Relaxed structures from a DFT study of an O vacancy holding one H in amorphous In-Ga-Zn oxide (In:Ga:Zn = 3:2:1)

They can include metastable forms and reference structures, such as a clean host or a free molecule. Learned potentials proposed many of the starting structures, and made any amorphous part.

A periodic cell (Ga24HIn36O101Zn12, charge +1), relaxed in r2SCAN:
174
Lattice="13.0751 0 0 0 13.0751 0 0 0 13.0751" pbc="T T T"
O 13.019 9.167 0.025
O 6.483 3.034 0.088
O 8.77 9.243 0.082
In 7.749 7.388 0.341
O 11.713 0.373 0.396
In 8.159 1.916 0.592
In 12.208 2.369 0.627
Zn 2.326 2.822 0.699
O 1.115 1.21 0.79
O 4.169 6.059 0.838
Zn 12.418 7.453 0.805
O 1.193 11.633 0.801
In 9.388 4.729 0.895
O 5.969 8.567 0.871
In 7.098 12.1 1.042
O 0.461 3.858 1.092
O 10.776 11.099 1.209
In 5.594 4.476 1.335
O 7.425 5.553 1.329
O 3.155 9.07 1.31
O 3.548 13.071 1.529
Ga 4.461 7.726 1.582
In 12.744 10.502 1.625
Ga 9.654 9.667 1.733
O 9.055 0.448 1.802
O 10.814 8.141 1.854
O 6.563 0.829 2.001
O 3.945 3.165 2.055
Ga 1.753 12.988 2.111
Zn 4.712 1.303 2.277
O 8.01 10.745 2.26
O 10.92 4.932 2.416
O 0.336 6.846 2.383
In 10.936 12.964 2.402
O 8.589 3.208 2.464
H 8.16 8.03 2.48
Ga 3.349 10.288 2.745
In 0.035 4.85 2.803
O 11.773 2.006 2.855
In 6.729 9.109 2.989
O 5.153 10.625 2.96
O 12.876 12.5 3.022
O 5.275 7.569 3.273
Zn 10.343 3.292 3.382
In 10.501 6.786 3.398
O 2.32 11.651 3.428
O 1.672 1.276 3.497
O 5.642 4.685 3.504
In 8.085 1.041 3.576
O 13.012 9.754 3.566
O 1.831 4.364 3.703
Zn 7.641 4.517 3.674
O 9.939 9.888 3.71
Ga 3.669 4.138 3.814
In 1.044 7.925 3.908
O 2.833 8.998 3.986
Ga 12.993 1.36 4.117
Zn 8.629 11.262 4.159
O 4.695 0.598 4.287
O 8.9 5.875 4.303
O 9.877 12.881 4.274
Ga 5.357 6.307 4.63
Ga 11.418 9.497 4.641
In 5.503 11.68 4.703
Ga 2.971 1.147 4.752
O 7.431 2.579 4.845
In 0.676 11.517 4.789
O 11.677 7.705 4.896
O 7.16 9.958 4.906
O 12.297 5.027 4.953
O 7.293 12.683 4.966
O 3.72 5.644 5.066
O 10.299 2.74 5.225
O 3.669 2.829 5.198
Zn 1.388 4.236 5.518
O 12.665 0.166 5.581
O 0.233 2.6 5.582
In 5.575 2.032 5.737
O 1.388 7.434 5.84
Ga 2.996 9.408 5.761
Ga 11.733 3.576 6.007
O 6.566 6.192 5.966
O 11.904 10.682 5.96
O 4.222 10.898 6.118
O 2.259 0.257 6.175
Ga 8.696 2.687 6.246
In 10.726 12.598 6.186
In 8.641 6.39 6.342
O 1.533 10.357 6.312
In 12.611 6.552 6.528
Ga 8.066 9.764 6.527
O 4.086 8.221 6.593
O 9.122 8.363 6.807
O 8.663 4.338 6.91
O 9.187 11.265 6.876
Zn 0.69 1.156 6.968
In 2.98 6.427 7.014
O 5.555 0.298 7.15
O 8.952 1.085 7.103
O 1.156 5.109 7.195
In 7.504 12.563 7.236
O 6.251 2.981 7.423
O 10.612 6.297 7.502
Zn 6.318 4.981 7.606
O 6.802 10.54 7.639
In 3.5 12.393 7.551
In 0.017 10.049 7.717
O 11.631 3.744 7.803
In 5.038 9.553 7.87
O 4.459 5.359 8.086
O 12.801 7.962 8.113
O 11.066 12.945 8.25
In 10.572 8.09 8.592
In 9.735 4.612 8.676
O 7.761 5.993 8.674
O 0.534 1.74 8.751
In 0.405 3.9 8.835
O 3.591 10.736 8.841
O 0.892 11.704 8.801
In 5.485 1.679 8.895
O 11.368 10.05 8.928
O 3.571 0.801 8.981
Ga 9.706 1.038 9.015
O 2.614 7.366 8.971
Zn 9.898 11.283 8.955
O 5.619 8.062 9.194
O 8.412 12.67 9.299
O 9.316 2.718 9.523
O 2.404 3.645 9.491
Ga 3.991 4.533 9.635
Ga 7.315 7.431 9.69
O 8.832 8.541 9.696
In 12.634 0.102 9.757
In 0.775 7.305 9.994
Ga 2.113 10.889 9.957
Ga 4.079 7.496 10.065
O 5.182 3.276 10.171
O 0.245 5.341 10.315
In 2.399 1.808 10.358
O 1 9.418 10.459
O 10.407 4.915 10.56
O 11.548 7.776 10.642
O 6.06 0.675 10.666
O 10.763 0.819 10.667
Ga 7.328 12.483 10.844
O 4.207 5.861 10.941
O 7.118 10.653 10.949
O 1.148 0.408 11.128
Zn 10.605 2.959 11.082
In 12.005 9.789 11.119
O 9.97 10.732 11.061
Ga 8.577 9.505 11.299
O 7.07 7.952 11.49
O 3.955 8.683 11.476
O 12.377 11.774 11.549
Ga 10.908 6.296 11.577
O 12.517 3.039 11.712
O 2.745 11.141 11.664
Zn 5.416 2.274 11.791
O 3.6 1.618 12.147
Ga 0.352 4.627 12.121
O 1.754 7.139 12.07
In 5.652 9.618 12.074
In 10.368 12.46 12.202
O 2.213 4.261 12.373
Ga 3.046 5.884 12.399
O 8.239 12.996 12.439
In 2.082 9.206 12.481
In 3.76 12.669 12.598
Ga 0.41 12.881 12.698
O 12.205 5.876 12.815
O 9.484 6.39 12.77
O 5.503 11.553 12.934
O 9.95 2.92 13.056

A periodic cell (Ga24HIn36O101Zn12, charge +1), relaxed in HSE06:
174
Lattice="13.0751 0 0 0 13.0751 0 0 0 13.0751" pbc="T T T"
O 13.041 9.18 0.033
O 6.454 3.006 0.126
O 8.77 9.223 0.078
In 7.746 7.376 0.314
O 11.701 0.382 0.388
In 8.151 1.933 0.631
In 12.186 2.372 0.649
O 1.108 1.238 0.802
O 4.173 6.06 0.835
Zn 12.437 7.461 0.828
O 1.185 11.67 0.786
Zn 2.207 2.941 0.895
In 9.382 4.739 0.919
O 5.977 8.557 0.864
In 7.109 12.102 1.024
O 0.386 3.854 1.199
O 10.785 11.094 1.227
In 5.586 4.481 1.336
O 7.409 5.553 1.289
O 3.163 9.065 1.305
O 3.545 0 1.526
Ga 4.47 7.725 1.575
In 12.757 10.526 1.608
Ga 9.659 9.66 1.72
O 9.06 0.481 1.827
O 10.804 8.128 1.849
O 6.571 0.806 2.009
O 3.93 3.181 2.08
Ga 1.754 12.995 2.1
O 8.008 10.747 2.24
Zn 4.716 1.306 2.262
O 0.398 6.86 2.382
In 10.93 12.957 2.398
O 8.588 3.237 2.47
O 10.893 4.968 2.456
H 8.16 8.025 2.48
Ga 3.349 10.274 2.741
O 11.748 1.972 2.87
In 0.01 4.906 2.865
In 6.734 9.109 2.974
O 5.148 10.61 2.966
O 12.863 12.486 3.009
O 5.279 7.576 3.266
Zn 10.345 3.288 3.388
In 10.413 6.824 3.397
O 2.3 11.627 3.398
O 1.671 1.253 3.508
O 5.642 4.696 3.495
O 13.002 9.743 3.541
In 8.082 1.009 3.593
O 1.826 4.357 3.71
Zn 7.635 4.516 3.69
O 9.924 9.843 3.701
Ga 3.662 4.149 3.837
In 1.054 7.941 3.918
O 2.836 9.005 4.001
Ga 12.99 1.341 4.114
Zn 8.635 11.236 4.149
O 4.703 0.591 4.288
O 8.856 5.905 4.329
O 9.884 12.85 4.276
Ga 5.357 6.31 4.617
Ga 11.416 9.472 4.614
In 5.513 11.679 4.68
Ga 2.982 1.144 4.751
O 7.438 2.552 4.844
In 0.664 11.491 4.754
O 11.651 7.681 4.876
O 7.162 9.945 4.888
O 12.319 5.002 4.986
O 7.295 12.661 4.96
O 3.725 5.657 5.069
O 10.295 2.738 5.235
O 3.695 2.818 5.187
Zn 1.355 4.234 5.521
O 12.684 0.128 5.565
O 0.221 2.573 5.58
In 5.584 2.027 5.73
O 1.352 7.374 5.82
Ga 3.019 9.465 5.758
O 11.895 10.651 5.939
Ga 11.732 3.549 6.021
O 6.544 6.196 5.968
O 4.236 10.928 6.107
O 2.304 0.267 6.189
In 10.748 12.551 6.167
Ga 8.689 2.691 6.254
O 1.503 10.336 6.275
In 8.608 6.387 6.376
In 12.591 6.545 6.53
Ga 8.051 9.756 6.515
O 4.045 8.258 6.627
O 9.082 8.35 6.836
O 9.18 11.255 6.847
O 8.707 4.34 6.912
Zn 0.712 1.129 6.953
In 2.962 6.445 7.015
O 5.6 0.319 7.146
O 8.92 1.096 7.121
O 1.17 5.1 7.208
In 7.521 12.552 7.228
O 6.249 3.007 7.392
O 10.613 6.312 7.514
In 3.577 12.432 7.541
Zn 6.272 5.007 7.611
O 6.784 10.539 7.616
In 0.007 10.039 7.699
O 11.664 3.764 7.809
In 5.03 9.557 7.896
O 4.412 5.357 8.095
O 12.802 7.962 8.105
O 11.075 12.951 8.213
In 10.569 8.088 8.605
O 0.543 1.732 8.729
In 9.775 4.608 8.667
O 7.741 6.008 8.653
In 0.445 3.885 8.826
O 3.587 10.771 8.821
O 0.859 11.675 8.809
O 3.624 0.849 8.936
In 5.533 1.722 8.88
O 11.366 10.037 8.914
Zn 9.921 11.284 8.941
Ga 9.716 1.035 8.995
O 2.608 7.368 8.98
O 5.606 8.061 9.2
O 8.453 12.641 9.286
O 9.36 2.72 9.509
O 2.398 3.627 9.578
Ga 3.982 4.525 9.648
In 12.638 0.107 9.739
Ga 7.311 7.436 9.682
O 8.838 8.526 9.716
Ga 2.104 10.874 9.939
In 0.771 7.301 9.983
Ga 4.067 7.49 10.079
O 5.216 3.304 10.16
O 0.25 5.335 10.295
In 2.445 1.759 10.353
O 1 9.405 10.452
O 6.183 0.723 10.598
O 10.774 0.8 10.637
O 10.384 4.946 10.557
O 11.548 7.788 10.646
Ga 7.376 12.482 10.833
O 4.178 5.856 10.952
O 7.139 10.656 10.963
O 1.112 0.452 11.121
Zn 10.578 2.983 11.097
In 12.026 9.796 11.112
O 9.997 10.72 11.077
Ga 8.596 9.508 11.302
O 7.062 7.943 11.483
O 3.97 8.708 11.466
O 12.385 11.777 11.548
Ga 10.901 6.311 11.584
O 2.716 11.137 11.651
Zn 5.457 2.255 11.759
O 12.47 3.067 11.763
O 3.686 1.501 12.045
O 1.77 7.154 12.046
Ga 0.327 4.643 12.094
In 5.676 9.606 12.074
In 10.387 12.467 12.175
Ga 3.028 5.883 12.415
O 8.262 12.983 12.45
O 2.153 4.289 12.47
In 2.09 9.2 12.466
In 3.757 12.619 12.618
Ga 0.403 12.915 12.691
O 12.22 5.904 12.8
O 9.491 6.383 12.788
O 5.513 11.534 12.934
O 9.913 2.936 13.071

A periodic cell (Ga24In36O102Zn12), relaxed in r2SCAN:
174
Lattice="13.0751 0 0 0 13.0751 0 0 0 13.0751" pbc="T T T"
O 6.469 2.998 0.091
O 11.699 0.384 0.402
In 7.808 7.429 0.375
In 8.16 1.906 0.593
In 12.205 2.365 0.667
Zn 12.557 7.407 0.74
O 1.112 1.188 0.812
Zn 2.272 2.849 0.793
O 4.172 6.076 0.842
In 9.368 4.728 0.873
O 6 8.592 0.901
O 1.031 11.579 0.912
In 7.079 12.106 1.046
O 0.448 3.862 1.131
O 10.713 11.133 1.134
O 7.406 5.521 1.223
In 5.592 4.467 1.32
O 3.178 9.088 1.307
O 3.51 12.998 1.536
Ga 4.488 7.742 1.591
In 12.583 10.263 1.581
Ga 9.595 9.639 1.715
O 9.05 0.438 1.796
O 11.16 8.404 1.815
O 6.546 0.829 2.017
O 3.935 3.155 2.051
Ga 1.692 12.959 2.145
Zn 4.676 1.266 2.263
O 0.582 6.844 2.261
O 7.984 10.783 2.282
O 10.893 5.077 2.389
O 8.531 8.079 2.386
In 10.933 12.926 2.4
O 8.6 3.196 2.468
Ga 3.361 10.344 2.723
In 0.001 4.928 2.805
O 11.748 2.071 2.871
In 6.758 9.129 2.992
O 5.167 10.661 2.951
O 12.865 12.626 3.126
In 10.224 6.989 3.206
O 5.345 7.565 3.266
Zn 10.36 3.427 3.399
O 1.679 1.311 3.494
O 5.636 4.681 3.494
O 2.33 11.671 3.478
In 8.111 1.066 3.572
O 0.012 9.759 3.585
O 1.825 4.388 3.682
Zn 7.62 4.45 3.708
O 10.086 10.093 3.658
Ga 3.656 4.154 3.81
In 1.161 7.937 3.825
O 2.924 9.026 3.979
Ga 12.973 1.339 4.111
Zn 8.652 11.292 4.157
O 4.687 0.611 4.287
O 8.93 5.747 4.302
O 9.883 12.947 4.29
Ga 5.388 6.303 4.626
Ga 11.465 9.473 4.617
In 5.519 11.708 4.689
Ga 2.961 1.169 4.753
O 11.511 7.662 4.807
In 0.669 11.517 4.81
O 7.427 2.587 4.855
O 7.209 9.963 4.898
O 12.348 4.984 4.955
O 3.729 5.684 5.043
O 7.303 12.703 4.975
O 3.673 2.849 5.193
O 10.288 2.785 5.223
Zn 1.347 4.238 5.487
O 0.238 2.574 5.598
O 12.672 0.157 5.651
In 5.569 2.035 5.737
Ga 3.041 9.458 5.75
O 1.348 7.43 5.77
Ga 11.745 3.552 6.02
O 6.582 6.207 5.976
O 11.934 10.646 5.968
O 4.265 10.916 6.126
O 2.28 0.283 6.191
In 10.743 12.574 6.19
Ga 8.707 2.692 6.251
In 8.681 6.358 6.288
O 1.577 10.379 6.334
In 12.566 6.573 6.429
Ga 8.077 9.758 6.532
O 4.067 8.24 6.614
O 9.107 8.338 6.808
O 8.617 4.328 6.947
O 9.198 11.26 6.885
Zn 0.696 1.142 6.997
In 2.965 6.432 6.99
O 8.955 1.092 7.109
O 5.555 0.3 7.156
O 1.159 5.123 7.171
In 7.509 12.568 7.235
O 6.213 2.986 7.428
O 10.599 6.271 7.483
Zn 6.331 4.986 7.618
O 6.81 10.538 7.634
In 3.511 12.4 7.552
In 0.051 10.029 7.723
O 11.626 3.731 7.814
In 5.049 9.555 7.893
O 4.453 5.359 8.071
O 12.794 7.932 8.057
O 11.059 12.94 8.267
In 10.567 8.076 8.561
In 9.715 4.616 8.698
O 7.748 5.948 8.735
O 0.535 1.74 8.779
In 0.426 3.902 8.796
O 0.886 11.726 8.801
In 5.468 1.681 8.898
O 11.379 10.027 8.894
O 3.607 10.755 8.859
Zn 9.918 11.293 8.944
O 3.557 0.798 8.998
Ga 9.698 1.034 9.029
O 2.614 7.348 8.96
O 5.619 8.043 9.194
O 8.392 12.684 9.287
O 9.323 2.717 9.536
O 2.41 3.636 9.501
Ga 3.996 4.531 9.623
Ga 7.306 7.397 9.721
O 8.829 8.505 9.688
In 12.618 0.105 9.789
Ga 2.107 10.9 9.948
In 0.765 7.285 9.958
Ga 4.072 7.489 10.064
O 5.192 3.284 10.175
O 0.246 5.318 10.295
In 2.373 1.797 10.377
O 1.005 9.406 10.36
O 10.365 4.919 10.597
O 11.562 7.756 10.601
O 6.052 0.67 10.657
O 10.741 0.804 10.69
Ga 7.318 12.476 10.834
O 4.203 5.856 10.939
O 7.098 10.644 10.886
O 9.97 10.761 10.972
Zn 10.607 2.945 11.094
In 12.02 9.782 11.06
O 1.115 0.412 11.174
Ga 8.586 9.532 11.24
O 7.055 7.919 11.508
O 3.969 8.713 11.451
Ga 10.924 6.303 11.58
O 12.364 11.755 11.551
O 12.51 3.019 11.736
O 2.665 11.156 11.686
Zn 5.407 2.258 11.785
O 1.776 7.134 12.034
O 3.603 1.591 12.135
Ga 0.364 4.594 12.095
In 5.694 9.594 12.077
In 10.354 12.419 12.233
O 2.214 4.248 12.399
Ga 3.049 5.873 12.406
O 8.221 12.98 12.434
In 2.105 9.196 12.457
In 3.754 12.658 12.594
Ga 0.378 12.837 12.742
O 12.248 5.855 12.778
O 9.586 6.464 12.857
O 5.503 11.544 12.908
O 13.071 9.135 12.96
O 9.935 2.924 13.053
O 8.764 9.333 13.067

A periodic cell (Ga24In36O102Zn12), relaxed in HSE06:
174
Lattice="13.0751 0 0 0 13.0751 0 0 0 13.0751" pbc="T T T"
O 6.439 2.97 0.127
O 11.687 0.394 0.392
In 7.814 7.423 0.363
In 8.151 1.926 0.627
In 12.194 2.366 0.679
O 1.104 1.209 0.818
O 4.178 6.076 0.842
Zn 12.564 7.413 0.762
Zn 2.184 2.938 0.948
In 9.364 4.739 0.891
O 6.006 8.583 0.895
O 1.017 11.605 0.898
In 7.096 12.111 1.026
O 10.717 11.136 1.148
O 0.383 3.855 1.229
O 7.397 5.517 1.184
In 5.59 4.472 1.322
O 3.181 9.079 1.307
O 3.503 13.012 1.528
Ga 4.497 7.74 1.586
In 12.585 10.281 1.564
Ga 9.598 9.629 1.709
O 9.05 0.465 1.814
O 11.151 8.398 1.821
O 6.552 0.806 2.023
O 3.928 3.171 2.076
Ga 1.691 12.961 2.132
Zn 4.68 1.27 2.253
O 0.575 6.853 2.297
O 7.976 10.783 2.262
O 10.87 5.09 2.416
O 8.52 8.075 2.371
In 10.926 12.931 2.393
O 8.595 3.215 2.473
Ga 3.356 10.321 2.729
O 11.723 2.03 2.877
In 13.059 4.963 2.861
In 6.762 9.128 2.978
O 5.155 10.64 2.964
O 12.851 12.614 3.115
In 10.201 7 3.217
O 5.345 7.574 3.264
Zn 10.359 3.404 3.395
O 2.312 11.651 3.449
O 1.676 1.287 3.503
O 5.643 4.694 3.486
In 8.104 1.04 3.586
O 13.073 9.755 3.561
O 1.829 4.391 3.692
Zn 7.627 4.46 3.718
O 10.066 10.059 3.654
Ga 3.658 4.165 3.83
In 1.151 7.953 3.849
O 2.911 9.025 3.997
Ga 12.968 1.318 4.105
Zn 8.65 11.273 4.146
O 4.694 0.607 4.29
O 8.901 5.789 4.321
O 9.886 12.925 4.291
Ga 5.392 6.307 4.616
Ga 11.459 9.461 4.593
In 5.522 11.707 4.67
Ga 2.97 1.166 4.75
O 11.503 7.656 4.804
In 0.66 11.498 4.776
O 7.433 2.564 4.854
O 7.209 9.948 4.882
O 12.35 4.978 4.979
O 7.3 12.683 4.965
O 3.742 5.688 5.054
O 3.693 2.839 5.183
O 10.284 2.789 5.231
Zn 1.337 4.228 5.494
O 12.688 0.128 5.635
O 0.222 2.557 5.587
In 5.576 2.033 5.73
O 1.323 7.375 5.761
Ga 3.053 9.498 5.754
O 11.925 10.627 5.948
Ga 11.743 3.538 6.028
O 6.569 6.212 5.978
O 4.271 10.941 6.113
O 2.318 0.291 6.202
In 10.761 12.533 6.169
Ga 8.7 2.698 6.255
In 8.658 6.36 6.311
O 1.542 10.357 6.297
In 12.551 6.568 6.441
Ga 8.063 9.753 6.519
O 4.033 8.271 6.645
O 9.07 8.329 6.838
O 8.653 4.333 6.948
O 9.189 11.254 6.856
Zn 0.712 1.122 6.978
In 2.957 6.444 6.995
O 5.596 0.32 7.15
O 8.923 1.106 7.125
O 1.18 5.107 7.182
In 7.526 12.559 7.225
O 6.212 3.008 7.4
O 10.599 6.291 7.493
In 3.582 12.434 7.54
Zn 6.296 5.011 7.624
O 6.791 10.538 7.61
In 0.035 10.024 7.702
O 11.656 3.758 7.814
In 5.043 9.555 7.917
O 4.415 5.355 8.084
O 12.796 7.937 8.054
O 11.066 12.946 8.23
In 10.56 8.077 8.573
In 9.743 4.618 8.69
O 7.736 5.958 8.725
O 0.544 1.731 8.757
In 0.458 3.89 8.788
O 3.6 10.782 8.835
O 0.855 11.695 8.811
In 5.511 1.719 8.883
O 11.376 10.016 8.882
Zn 9.939 11.299 8.939
O 3.606 0.838 8.953
Ga 9.707 1.032 9.009
O 2.612 7.347 8.971
O 5.609 8.043 9.205
O 8.429 12.658 9.272
O 9.366 2.72 9.521
O 2.401 3.619 9.579
Ga 3.984 4.523 9.638
Ga 7.304 7.398 9.724
O 8.834 8.492 9.71
In 12.62 0.108 9.771
In 0.766 7.286 9.949
Ga 2.101 10.885 9.933
Ga 4.064 7.485 10.082
O 5.216 3.305 10.164
O 0.257 5.318 10.271
In 2.41 1.747 10.363
O 1.009 9.394 10.365
O 6.161 0.713 10.595
O 10.357 4.948 10.586
O 11.563 7.77 10.605
O 10.751 0.783 10.661
Ga 7.362 12.476 10.822
O 7.117 10.647 10.901
O 4.178 5.85 10.952
O 9.995 10.752 10.982
Zn 10.584 2.967 11.106
In 12.04 9.787 11.053
O 1.082 0.446 11.165
Ga 8.605 9.536 11.243
O 3.984 8.735 11.446
O 7.049 7.909 11.509
O 12.369 11.755 11.549
Ga 10.92 6.317 11.584
O 2.648 11.153 11.673
Zn 5.444 2.241 11.755
O 12.471 3.048 11.777
O 3.675 1.488 12.04
O 1.795 7.149 12.017
Ga 0.347 4.612 12.061
In 5.716 9.584 12.08
In 10.371 12.424 12.212
Ga 3.035 5.872 12.423
In 2.113 9.194 12.448
O 8.243 12.969 12.439
O 2.16 4.276 12.485
In 3.756 12.611 12.613
Ga 0.371 12.862 12.734
O 12.264 5.881 12.762
O 9.59 6.454 12.864
O 5.516 11.529 12.911
O 0.014 9.142 12.971
O 9.897 2.941 13.06
O 8.774 9.315 13.061

A periodic cell (Ga24HIn36O101Zn12, charge -1), relaxed in r2SCAN:
174
Lattice="13.0751 0 0 0 13.0751 0 0 0 13.0751" pbc="T T T"
O 6.563 3.011 0.036
O 8.643 9.259 0.072
In 7.678 7.382 0.354
O 11.666 0.379 0.459
In 8.227 1.9 0.593
In 12.28 2.348 0.623
Zn 2.375 2.745 0.608
Zn 0.163 7.106 0.647
O 4.401 5.971 0.715
O 1.104 1.157 0.798
In 9.489 4.764 0.767
O 5.867 8.485 0.939
O 0.594 3.871 0.981
O 0.912 11.541 1
In 7 12.125 1.049
O 10.691 11.064 1.075
O 3.25 9.295 1.223
In 5.664 4.4 1.296
O 7.534 5.51 1.358
In 12.527 10.028 1.588
O 3.454 12.998 1.551
Ga 4.279 7.626 1.733
O 9.075 0.44 1.822
Ga 9.518 9.678 1.753
O 10.924 8.415 1.884
O 6.536 0.854 2.003
O 3.973 3.124 2.049
Ga 1.623 12.985 2.179
Zn 4.657 1.214 2.305
O 10.928 4.922 2.277
O 7.936 10.804 2.267
H 8.24 8.215 2.41
In 10.883 12.714 2.421
O 8.591 3.16 2.479
O 0.13 6.71 2.571
Ga 3.307 10.425 2.731
In 13.071 4.572 2.821
O 12.058 2.504 2.926
In 6.653 9.181 2.961
O 5.138 10.756 2.956
In 10.938 6.813 3.235
O 12.816 12.835 3.151
O 5.415 7.547 3.33
Zn 10.318 3.373 3.392
Zn 7.771 4.784 3.372
O 1.7 1.404 3.505
O 5.721 4.659 3.472
In 2.151 6.999 3.471
O 2.303 11.784 3.541
In 8.08 1.094 3.575
O 12.914 9.933 3.593
Ga 3.756 4.132 3.731
O 1.907 4.612 3.717
O 9.995 10.21 3.658
O 2.822 9.079 3.885
O 9.1 5.977 4.093
Ga 12.992 1.418 4.151
Zn 8.553 11.325 4.213
O 4.692 0.67 4.328
O 9.875 13.02 4.301
Ga 5.514 6.277 4.638
Ga 11.398 9.566 4.608
Ga 2.951 1.141 4.771
In 0.601 11.529 4.778
In 5.455 11.69 4.766
O 7.426 2.523 4.925
O 12.199 5.106 4.884
O 7.144 9.947 4.915
O 3.815 5.69 5.002
O 11.355 7.802 5.042
O 7.269 12.685 4.975
O 10.337 2.806 5.239
O 3.58 2.912 5.206
O 1.556 7.408 5.549
O 0.28 2.682 5.626
Zn 1.692 4.043 5.574
O 12.663 0.232 5.686
Ga 2.595 9.095 5.674
In 5.56 2.09 5.778
Ga 11.773 3.676 6.007
O 6.72 6.201 5.965
O 11.829 10.755 5.984
In 8.854 6.396 6.105
Ga 8.735 2.715 6.24
O 4.206 10.981 6.195
In 10.696 12.66 6.21
O 2.289 0.389 6.278
In 12.719 6.679 6.261
O 1.486 10.383 6.337
O 3.979 8.242 6.532
Ga 8.005 9.774 6.556
O 8.642 4.381 6.899
O 8.977 8.331 6.907
O 9.153 11.276 6.894
Zn 0.665 1.185 7.033
In 3.047 6.392 7.002
O 8.967 1.106 7.127
O 1.2 5.156 7.089
O 5.553 0.365 7.198
In 7.48 12.589 7.246
O 6.178 3.03 7.481
O 10.603 6.29 7.465
Zn 6.441 5.012 7.621
In 3.497 12.408 7.591
In 13.001 10.148 7.691
O 6.752 10.572 7.656
O 11.644 3.777 7.807
In 4.943 9.596 7.753
O 12.813 8.002 7.913
O 4.517 5.357 8.059
O 11.037 12.928 8.305
In 10.488 8.081 8.514
In 9.685 4.671 8.695
O 0.498 1.761 8.818
In 0.432 3.944 8.759
In 5.434 1.699 8.936
O 7.722 5.869 8.9
O 2.59 7.375 8.906
O 11.313 10.003 8.921
O 3.558 10.74 8.892
O 0.82 11.712 8.861
Ga 9.677 1.036 9.049
Zn 9.87 11.287 8.966
O 3.548 0.757 9.093
O 5.598 8.079 9.093
O 2.442 3.593 9.337
O 8.371 12.678 9.318
O 9.346 2.74 9.52
Ga 3.99 4.54 9.601
In 0.675 7.334 9.742
Ga 7.249 7.405 9.719
In 12.593 0.122 9.829
O 8.803 8.468 9.766
Ga 4.065 7.551 9.991
Ga 2.068 10.854 9.957
O 5.134 3.284 10.234
O 0.394 5.374 10.271
In 2.324 1.828 10.385
O 0.99 9.341 10.42
O 10.49 4.919 10.549
O 11.584 7.736 10.519
O 6.049 0.683 10.688
O 10.708 0.797 10.722
O 4.125 5.918 10.859
Ga 7.285 12.457 10.862
O 7.051 10.632 10.976
O 9.936 10.71 11.043
Zn 10.646 2.956 11.057
In 11.986 9.742 11.094
O 1.065 0.447 11.225
Ga 8.523 9.509 11.298
O 3.884 8.764 11.365
O 6.934 7.91 11.512
Ga 10.937 6.333 11.56
O 12.335 11.723 11.568
O 12.558 2.995 11.669
O 2.541 11.193 11.709
Zn 5.404 2.238 11.821
Ga 0.413 4.564 12.049
O 3.57 1.612 12.188
O 2.297 4.178 12.221
In 5.591 9.566 12.165
In 10.333 12.408 12.259
Ga 3.14 5.798 12.428
In 2.105 9.215 12.501
O 8.201 12.97 12.46
O 1.829 7.07 12.552
In 3.679 12.65 12.612
O 12.24 5.796 12.738
O 9.483 6.476 12.712
Ga 0.347 12.763 12.775
O 5.434 11.555 12.91
O 9.989 2.92 13.022
O 13.051 8.992 12.966
